Relaxed surfaces of LiMgNaSbTlSe4 (R3m)

Miller indices refer to the conventional cell with roughly a = 4.2 Å, c = 44.6 Å. A slab's termination, or an adsorbate's site, needn't be the most stable one. Unless it was free, the lattice is the bulk crystal's, which may come from another functional.

A (0001) slab (2 Li, 2 Mg, 2 Na, 2 Sb, 8 Se and 2 Tl atoms), relaxed in r2SCAN with the first 8 atoms held:
18
Lattice="4.2187 0 0 0 7.307 0 0 0 29.6812" pbc="T T F"
Mg 0 2.436 12.14
Mg 2.109 6.089 12.14
Se 2.109 1.218 13.047
Se 0 4.871 13.047
Na 0 0 15.052
Na 2.109 3.653 15.052
Se 0 2.436 16.785
Se 2.109 6.089 16.785
Tl 0 0.149 7.735
Se 0 2.39 9.64
Se 2.109 6.138 9.587
Li 0 4.796 9.684
Li 2.109 1.277 10.156
Sb 0 4.729 18.22
Sb 2.109 1.168 18.591
Se 2.109 3.614 19.998
Se 0 0.065 20.075
Tl 0 2.454 21.879

A (11-20) slab (5 Li, 5 Mg, 5 Na, 5 Sb, 20 Se and 5 Tl atoms), relaxed in r2SCAN with the first 9 atoms held:
45
Lattice="7.307 0 0 2.4357 14.8612 0 0 0 23.2574" pbc="T T F"
Se 7.307 0.032 11.629
Na 2.436 2.037 11.629
Se 4.871 3.769 11.629
Sb 7.307 5.4 11.629
Se 2.436 6.971 11.629
Tl 4.871 9.256 11.629
Se 7.307 11.45 11.629
Li 2.436 11.958 11.629
Mg 7.307 13.985 11.629
Tl 5.07 9.509 7.164
Se 7.241 11.553 7.168
Se 2.275 6.878 7.4
Li 2.36 12.075 7.409
Se 2.494 14.768 7.425
Se 4.549 3.555 7.497
Na 2.204 1.922 7.589
Sb 7.507 5.459 7.609
Mg 7.476 13.939 7.706
Se 5.999 6.93 9.185
Sb 3.749 5.198 9.277
Na 5.972 1.973 9.433
Se 3.695 11.324 9.436
Tl 8.608 9.027 9.536
Li 6.171 11.826 9.451
Mg 3.623 13.906 9.517
Se 3.586 0.033 9.556
Se 1.005 3.804 9.623
Se 1.005 3.804 13.635
Se 3.586 0.033 13.702
Tl 8.608 9.027 13.722
Mg 3.623 13.906 13.741
Na 5.972 1.973 13.824
Se 3.695 11.324 13.821
Li 6.171 11.826 13.806
Sb 3.749 5.198 13.98
Se 5.999 6.93 14.072
Sb 7.507 5.459 15.648
Mg 7.476 13.939 15.552
Na 2.204 1.922 15.669
Se 4.549 3.555 15.76
Li 2.36 12.075 15.849
Se 2.494 14.768 15.832
Se 2.275 6.878 15.857
Tl 5.07 9.509 16.093
Se 7.241 11.553 16.089

A (0001) slab (1 Li, 1 Mg, 1 Na, 1 Sb, 4 Se and 1 Tl atoms), relaxed in r2SCAN with the first 3 atoms held:
9
Lattice="4.2187 0 0 -2.1093 3.6535 0 0 0 27.3965" pbc="T T F"
Mg 0 2.436 12.14
Se 2.109 1.218 13.047
Na 0 0 15.052
Tl 0 0 7.531
Se 0 2.436 9.557
Li 2.109 1.218 10.241
Se 0 2.436 16.602
Sb 2.109 1.218 18.344
Se 0 0 19.798

A (1 0 -1 10) slab (4 Li, 4 Mg, 4 Na, 4 Sb, 16 Se and 4 Tl atoms), relaxed in r2SCAN with the first 11 atoms held:
36
Lattice="4.2187 0 0 0 19.2137 0 0 0 25.7883" pbc="T T F"
Se 2.109 3.028 10.866
Se 0 18.807 12.107
Tl 2.109 16.338 12.556
Li 2.109 0.758 12.727
Sb 2.109 11.812 13.116
Se 0 13.799 13.062
Se 0 9.779 13.207
Mg 2.109 3.87 13.326
Na 2.109 7.667 13.363
Se 0 5.344 13.692
Se 2.109 1.909 14.933
Se 0 9.449 7.411
Sb 2.109 7.397 7.624
Se 0 5.425 7.674
Na 2.109 3.423 7.826
Se 0 0.84 7.997
Mg 2.109 18.622 8.167
Tl 0 13.811 8.48
Se 2.109 16.317 9.037
Sb 0 9.898 9.976
Se 2.109 11.823 10.002
Li 0 17.145 10.119
Se 2.109 7.694 10.233
Mg 0 1.576 10.484
Na 0 5.546 10.515
Tl 0 18.485 15.351
Li 0 3.204 15.487
Se 2.109 16.113 15.632
Sb 0 14.179 15.654
Se 2.109 12.107 15.829
Mg 0 6.359 16.071
Na 0 9.939 16.089
Se 2.109 7.704 16.541
Se 0 4.392 17.797
Tl 2.109 2.171 17.996
Li 2.109 5.732 18.149

A (10-17) slab (4 Li, 4 Mg, 4 Na, 4 Sb, 16 Se and 4 Tl atoms), relaxed in r2SCAN with the first 16 atoms held:
36
Lattice="4.2187 0 0 -2.1093 17.1327 0 0 0 26.3924" pbc="T T F"
Na 0 0.555 11.243
Se 0 15.342 11.184
Se 2.109 2.664 11.437
Sb 0 4.684 11.682
Se 2.109 11.75 11.841
Tl 0 9.241 11.876
Se 2.109 6.653 11.957
Li 0 12.797 12.644
Mg 0 15.767 13.748
Se 0 0.028 14.353
Na 2.109 2.372 14.412
Se 0 4.481 14.606
Sb 2.109 6.502 14.851
Tl 2.109 11.058 15.045
Se 0 13.568 15.01
Se 0 8.471 15.126
Mg 0 12.192 8.002
Se 2.109 13.633 7.981
Na 0 16.005 8.228
Se 0 0.895 8.423
Se 0 9.818 8.618
Tl 2.109 7.177 8.722
Sb 2.109 2.779 8.759
Se 0 4.798 8.871
Li 2.109 10.584 9.639
Mg 2.109 13.951 10.58
Li 2.109 14.71 15.865
Mg 0 0.592 16.899
Se 2.109 1.895 17.503
Se 2.109 6.276 17.542
Na 0 4.118 17.573
Sb 0 8.447 17.797
Se 2.109 10.263 18.051
Tl 0 13.115 18.218
Se 2.109 15.537 18.268
Li 0 16.749 18.803
